Relaxed structures: Cmc21 K2Se3(010) on I41/a BaMoO4(112)

1 cell of K2Se3(010) on 1 of BaMoO4(112), with [001] along [11-1]; the film is strained by +3.6% and −1.7% in the plane and −0.7% along its normal. The learned potential PET-MAD placed the film on the substrate, for up to three pairs of terminations. DFT then relaxed up to 6 Å on each side of the interface, with the rest of the substrate held and the rest of the film rigid, and the same atoms of each slab alone.

The interface (12 Ba, 20 K, 12 Mo, 48 O and 30 Se atoms), relaxed in r2SCAN+rVV10:
122
Lattice="7.4475 0 0 0 7.9029 0 0 0 60.48" pbc="T T F"
O 0.927 6.342 7.671
O 4.93 6.531 8.424
O 2.854 0.6 8.672
O 5.518 1.476 9.012
Mo 4.418 0.076 9.268
Ba 4.528 4.042 9.345
O 7.12 4.361 9.302
Mo 0.703 5.841 9.283
Ba 0.673 1.795 9.416
O 2.287 5.344 9.956
O 0.069 7.24 10.215
O 2.899 2.488 10.947
O 4.336 7.571 11.007
O 7.102 2.512 11.779
O 4.956 4.411 11.973
O 0.151 5.314 12.506
Mo 2.801 1.998 12.647
Ba 2.791 5.955 12.617
Mo 6.517 3.929 12.669
Ba 6.5 7.86 12.663
O 1.723 0.594 12.753
O 4.373 1.547 13.333
O 2.171 3.383 13.556
O 4.976 6.356 14.296
O 6.414 3.522 14.386
O 1.772 6.495 15.125
O 7.017 0.429 15.349
O 2.227 1.408 15.852
Mo 1.158 0 16.015
Ba 4.882 1.976 16.015
Ba 1.158 3.951 16.015
Mo 4.882 5.927 16.015
O 3.813 4.52 16.178
O 6.47 5.498 16.682
O 4.268 7.335 16.906
O 7.073 2.405 17.645
O 1.063 7.474 17.735
O 3.868 2.544 18.475
O 1.666 4.38 18.698
O 4.323 5.359 19.202
Ba 3.254 0 19.365
Mo 6.978 1.976 19.365
Mo 3.254 3.951 19.365
Ba 6.978 5.927 19.365
O 5.909 0.568 19.528
O 1.119 1.547 20.031
O 6.364 3.383 20.255
O 1.722 6.356 20.994
O 3.16 3.522 21.085
O 5.965 6.495 21.824
O 3.707 0.327 22.039
O 6.342 1.378 22.606
Ba 1.587 1.996 22.633
Mo 1.638 5.964 22.726
Mo 5.293 7.859 22.736
Ba 5.346 3.97 22.785
O 0.549 4.585 22.912
O 3.185 5.498 23.45
O 1.008 7.376 23.601
O 3.776 2.272 24.162
O 5.218 7.374 24.445
O 0.631 2.615 25.027
O 5.902 4.462 25.561
Ba 7.405 0.143 25.924
Mo 3.702 1.913 25.905
Mo 0.08 3.951 26.076
O 1.023 5.487 26.177
O 2.622 0.525 26.281
Ba 3.703 5.87 26.344
O 5.308 1.581 26.5
O 3.04 3.317 26.731
O 0.055 3.298 27.679
K 2.165 2.024 28.964
K 0.149 5.484 29.217
Se 4.824 7.538 29.156
Se 4.847 3.823 29.654
Se 3.468 5.726 29.959
Se 7.105 1.741 31
Se 1.058 7.74 31.44
Se 1.043 3.569 31.681
K 3.88 1.642 32.069
K 5.861 5.64 32.324
K 2.165 5.624 33.978
K 0.074 1.67 34.18
Se 4.743 3.564 34.789
Se 4.745 7.681 34.786
Se 3.362 1.67 35.319
Se 7.084 5.62 36.121
Se 1.025 3.733 36.648
Se 1.014 7.512 36.655
K 3.798 5.625 37.259
K 5.89 1.672 37.46
K 2.165 1.672 39.122
K 0.074 5.622 39.324
Se 4.745 3.73 39.929
Se 4.743 7.516 39.933
Se 3.362 5.622 40.462
Se 7.084 1.668 41.264
Se 1.014 3.56 41.799
Se 1.025 7.684 41.792
K 3.798 1.673 42.403
K 5.89 5.623 42.604
K 2.165 5.624 44.266
K 0.074 1.67 44.468
Se 4.743 3.564 45.077
Se 4.745 7.681 45.073
Se 3.362 1.67 45.606
Se 7.084 5.62 46.408
Se 1.025 3.733 46.936
Se 1.014 7.512 46.943
K 3.798 5.625 47.547
K 5.89 1.672 47.748
K 2.133 1.675 49.373
K 0.135 5.623 49.58
Se 4.75 3.735 50.249
Se 4.746 7.51 50.242
Se 3.358 5.626 50.778
Se 7.124 1.682 51.615
Se 1.04 3.568 52.146
Se 1.034 7.688 52.133
K 3.681 1.668 52.608
K 6.046 5.623 52.721

The strained slab of Cmc21 K2Se3(010) alone (20 K and 30 Se atoms), relaxed in r2SCAN+rVV10:
50
Lattice="7.4475 0 0 0 7.9029 0 0 0 38.4" pbc="T T F"
K 2.279 1.675 7.376
K 7.383 5.625 7.462
Se 4.74 3.741 7.93
Se 4.743 7.514 7.927
Se 3.349 5.629 8.418
Se 7.033 1.674 9.312
Se 0.999 3.553 9.834
Se 1 7.699 9.833
K 3.834 1.674 10.462
K 5.81 5.626 10.649
K 2.132 5.625 12.309
K 0.041 1.672 12.511
Se 4.71 3.566 13.12
Se 4.712 7.683 13.117
Se 3.329 1.672 13.649
Se 7.051 5.622 14.451
Se 0.992 3.735 14.979
Se 0.981 7.513 14.986
K 3.765 5.626 15.59
K 5.857 1.674 15.791
K 2.132 1.674 17.453
K 0.041 5.623 17.655
Se 4.712 3.731 18.26
Se 4.71 7.517 18.264
Se 3.329 5.623 18.793
Se 7.051 1.67 19.595
Se 0.981 3.562 20.13
Se 0.992 7.686 20.123
K 3.765 1.675 20.734
K 5.857 5.625 20.935
K 2.132 5.625 22.597
K 0.041 1.672 22.799
Se 4.71 3.566 23.408
Se 4.712 7.683 23.404
Se 3.329 1.672 23.937
Se 7.051 5.622 24.739
Se 0.992 3.735 25.267
Se 0.981 7.513 25.274
K 3.765 5.626 25.878
K 5.857 1.674 26.079
K 2.1 1.676 27.704
K 0.102 5.625 27.911
Se 4.717 3.737 28.58
Se 4.713 7.512 28.573
Se 3.325 5.628 29.109
Se 7.091 1.683 29.946
Se 1.007 3.57 30.477
Se 1 7.689 30.464
K 3.648 1.67 30.939
K 6.013 5.625 31.052

The interface (12 Ba, 20 K, 12 Mo, 48 O and 30 Se atoms), relaxed in r2SCAN+rVV10:
122
Lattice="7.4475 0 0 0 7.9029 0 0 0 60.48" pbc="T T F"
O 0.927 6.342 7.227
O 4.93 6.531 7.98
O 2.854 0.6 8.228
O 5.518 1.476 8.568
Mo 4.418 0.076 8.824
Mo 0.703 5.841 8.839
Ba 4.528 4.042 8.901
O 7.12 4.361 8.858
Ba 0.673 1.795 8.972
O 2.287 5.344 9.512
O 0.069 7.24 9.771
O 2.899 2.488 10.503
O 4.336 7.571 10.563
O 7.102 2.512 11.335
O 4.956 4.411 11.529
O 0.151 5.314 12.062
Mo 2.801 1.998 12.203
Mo 6.517 3.929 12.225
Ba 2.791 5.955 12.173
Ba 6.5 7.86 12.22
O 1.723 0.594 12.309
O 4.373 1.547 12.889
O 2.171 3.383 13.112
O 6.414 3.522 13.942
O 4.976 6.356 13.852
O 1.772 6.495 14.681
O 7.017 0.429 14.905
O 2.227 1.408 15.409
Mo 1.158 0 15.572
Ba 4.882 1.976 15.572
Ba 1.158 3.951 15.572
Mo 4.882 5.927 15.572
O 3.813 4.52 15.735
O 6.47 5.498 16.238
O 4.268 7.335 16.462
O 7.073 2.405 17.201
O 1.063 7.474 17.291
O 3.868 2.544 18.031
O 1.666 4.38 18.254
O 4.323 5.359 18.758
Ba 3.254 0 18.921
Mo 6.978 1.976 18.921
Mo 3.254 3.951 18.921
Ba 6.978 5.927 18.921
O 5.909 0.568 19.084
O 1.119 1.547 19.587
O 6.364 3.383 19.811
O 3.16 3.522 20.641
O 1.722 6.356 20.551
O 5.965 6.495 21.38
O 3.749 0.381 21.607
O 6.415 1.38 22.14
Ba 1.647 1.983 22.29
Ba 5.377 3.952 22.313
Mo 1.615 5.927 22.261
Mo 5.337 7.882 22.286
O 0.556 4.521 22.428
O 3.185 5.474 22.947
O 0.977 7.321 23.149
O 3.938 2.317 23.811
O 5.26 7.405 23.994
O 0.496 2.638 24.746
O 5.826 4.491 25.135
Ba 7.408 0.148 25.509
O 2.629 0.424 25.498
Mo 3.705 1.847 25.52
Ba 3.561 5.773 25.625
O 0.938 5.513 25.696
Mo 7.411 4.008 25.758
O 5.263 1.521 26.321
O 2.898 3.204 26.253
O 7.305 3.583 27.447
Se 4.706 6.989 28.447
Se 3.853 4.828 28.847
Se 2.892 0.522 28.923
K 5.811 2.259 29.092
K 0.668 5.787 29.133
K 2.303 2.655 31.358
K 4.341 6.601 31.568
Se 7.136 0.56 31.913
Se 7.089 4.637 31.997
Se 1.016 6.551 32.462
Se 4.82 2.607 33.42
Se 3.418 0.722 33.94
Se 3.428 4.501 33.947
K 0.645 2.614 34.551
K 6 6.564 34.752
K 2.278 6.564 36.414
K 4.368 2.611 36.616
Se 7.145 0.719 37.221
Se 7.147 4.505 37.225
Se 1.08 2.611 37.754
Se 4.806 6.56 38.556
Se 3.428 0.549 39.091
Se 3.418 4.673 39.084
K 0.645 6.565 39.695
K 6 2.613 39.896
K 2.278 2.613 41.558
K 4.368 6.562 41.76
Se 7.147 0.553 42.369
Se 7.145 4.67 42.365
Se 1.08 6.562 42.898
Se 4.806 2.609 43.7
Se 3.418 0.722 44.228
Se 3.428 4.501 44.234
K 0.645 2.614 44.839
K 6 6.564 45.04
K 2.278 6.564 46.702
K 4.368 2.611 46.904
Se 7.145 0.719 47.509
Se 7.147 4.505 47.513
Se 1.08 2.611 48.042
Se 4.784 6.563 48.9
Se 3.42 0.551 49.461
Se 3.412 4.674 49.453
K 0.615 6.565 49.964
K 5.983 2.622 50.052
K 2.058 2.609 51.723
K 4.43 6.562 52.179
Se 7.072 0.602 52.526
Se 7.091 4.632 52.551
Se 0.808 6.579 53.224

The strained slab of Cmc21 K2Se3(010) alone (20 K and 30 Se atoms), relaxed in r2SCAN+rVV10:
50
Lattice="7.4475 0 0 0 7.9029 0 0 0 38.4" pbc="T T F"
Se 4.476 6.639 6.671
Se 3.35 0.67 7.471
Se 3.37 4.687 7.459
K 0.721 6.621 7.722
K 5.818 2.667 8.148
K 2.292 2.682 9.844
K 4.38 6.627 9.931
Se 7.154 0.605 10.492
Se 7.152 4.744 10.495
Se 1.092 6.626 11.014
Se 4.833 2.669 11.902
Se 3.439 0.783 12.42
Se 3.45 4.561 12.426
K 0.666 2.675 13.03
K 6.022 6.625 13.232
K 2.299 6.625 14.893
K 4.39 2.672 15.096
Se 7.166 0.78 15.701
Se 7.168 4.566 15.704
Se 1.102 2.672 16.234
Se 4.827 6.621 17.036
Se 3.45 0.61 17.57
Se 3.439 4.734 17.564
K 0.666 6.626 18.174
K 6.022 2.673 18.375
K 2.299 2.674 20.037
K 4.39 6.623 20.24
Se 7.168 0.614 20.848
Se 7.166 4.731 20.845
Se 1.102 6.623 21.378
Se 4.827 2.67 22.18
Se 3.439 0.783 22.708
Se 3.45 4.561 22.714
K 0.666 2.675 23.318
K 6.022 6.625 23.52
K 2.299 6.625 25.181
K 4.39 2.672 25.384
Se 7.166 0.78 25.989
Se 7.168 4.566 25.992
Se 1.102 2.672 26.522
Se 4.805 6.624 27.38
Se 3.441 0.612 27.94
Se 3.434 4.734 27.932
K 0.637 6.626 28.443
K 6.005 2.683 28.531
K 2.079 2.67 30.202
K 4.452 6.623 30.658
Se 7.093 0.663 31.005
Se 7.113 4.693 31.03
Se 0.83 6.64 31.703
